Relaxed structures: ZrCr6Ge6

A uniaxial stress strained ZrCr6Ge6 along [0001]. Positive strain is tensile. Indices refer to the conventional cell of the ordered crystal (P6/mmm). The atoms and the rest of the lattice relaxed, so that the only stress is the imposed one.

ZrCr6Ge6 (P6/mmm), relaxed in PBEsol (Quantum ESPRESSO):
{"group": "P6/mmm", "cell": {"a": 4.988, "c": 8.199}, "sites": [["Cr", "6i", 0, 0.5, 0.2488], ["Ge", "2c", "1/3", "2/3", 0], ["Ge", "2d", "1/3", "2/3", 0.5], ["Ge", "2e", 0, 0, 0.3432], ["Zr", "1a", 0, 0, 0]]}

ZrCr6Ge6 (P6/mmm), -0.75% uniaxial strain along [0001], relaxed in r2SCAN (VASP):
{"group": "P6/mmm", "cell": {"a": 5.018, "c": 8.172}, "sites": [["Cr", "6i", 0, 0.5, 0.2489], ["Ge", "2c", "1/3", "2/3", 0], ["Ge", "2d", "1/3", "2/3", 0.5], ["Ge", "2e", 0, 0, 0.3441], ["Zr", "1a", 0, 0, 0]]}

ZrCr6Ge6 (P6/mmm), -0.75% uniaxial strain along [0001], relaxed in PBEsol (Quantum ESPRESSO):
{"group": "P6/mmm", "cell": {"a": 4.996, "c": 8.138}, "sites": [["Cr", "6i", 0, 0.5, 0.2489], ["Ge", "2c", "1/3", "2/3", 0], ["Ge", "2d", "1/3", "2/3", 0.5], ["Ge", "2e", 0, 0, 0.3434], ["Zr", "1a", 0, 0, 0]]}

ZrCr6Ge6 (P6/mmm), -1.5% uniaxial strain along [0001], relaxed in r2SCAN (VASP):
{"group": "P6/mmm", "cell": {"a": 5.027, "c": 8.11}, "sites": [["Cr", "6i", 0, 0.5, 0.249], ["Ge", "2c", "1/3", "2/3", 0], ["Ge", "2d", "1/3", "2/3", 0.5], ["Ge", "2e", 0, 0, 0.3443], ["Zr", "1a", 0, 0, 0]]}

ZrCr6Ge6 (P6/mmm), -1.5% uniaxial strain along [0001], relaxed in PBEsol (Quantum ESPRESSO):
{"group": "P6/mmm", "cell": {"a": 5.005, "c": 8.076}, "sites": [["Cr", "6i", 0, 0.5, 0.249], ["Ge", "2c", "1/3", "2/3", 0], ["Ge", "2d", "1/3", "2/3", 0.5], ["Ge", "2e", 0, 0, 0.3437], ["Zr", "1a", 0, 0, 0]]}

ZrCr6Ge6 (P6/mmm), -2.25% uniaxial strain along [0001], relaxed in r2SCAN (VASP):
{"group": "P6/mmm", "cell": {"a": 5.036, "c": 8.049}, "sites": [["Cr", "6i", 0, 0.5, 0.2491], ["Ge", "2c", "1/3", "2/3", 0], ["Ge", "2d", "1/3", "2/3", 0.5], ["Ge", "2e", 0, 0, 0.3444], ["Zr", "1a", 0, 0, 0]]}

ZrCr6Ge6 (P6/mmm), -2.25% uniaxial strain along [0001], relaxed in PBEsol (Quantum ESPRESSO):
{"group": "P6/mmm", "cell": {"a": 5.014, "c": 8.015}, "sites": [["Cr", "6i", 0, 0.5, 0.2491], ["Ge", "2c", "1/3", "2/3", 0], ["Ge", "2d", "1/3", "2/3", 0.5], ["Ge", "2e", 0, 0, 0.3438], ["Zr", "1a", 0, 0, 0]]}

ZrCr6Ge6 (P6/mmm), -2.25% uniaxial strain along [0001], other dimensions held, relaxed in r2SCAN (VASP):
{"group": "P6/mmm", "cell": {"a": 5.01, "c": 8.049}, "sites": [["Cr", "6i", 0, 0.5, 0.249], ["Ge", "2c", "1/3", "2/3", 0], ["Ge", "2d", "1/3", "2/3", 0.5], ["Ge", "2e", 0, 0, 0.3445], ["Zr", "1a", 0, 0, 0]]}

ZrCr6Ge6 (P6/mmm), -2.25% uniaxial strain along [0001], other dimensions held, relaxed in PBEsol (Quantum ESPRESSO):
{"group": "P6/mmm", "cell": {"a": 4.988, "c": 8.015}, "sites": [["Cr", "6i", 0, 0.5, 0.249], ["Ge", "2c", "1/3", "2/3", 0], ["Ge", "2d", "1/3", "2/3", 0.5], ["Ge", "2e", 0, 0, 0.3439], ["Zr", "1a", 0, 0, 0]]}
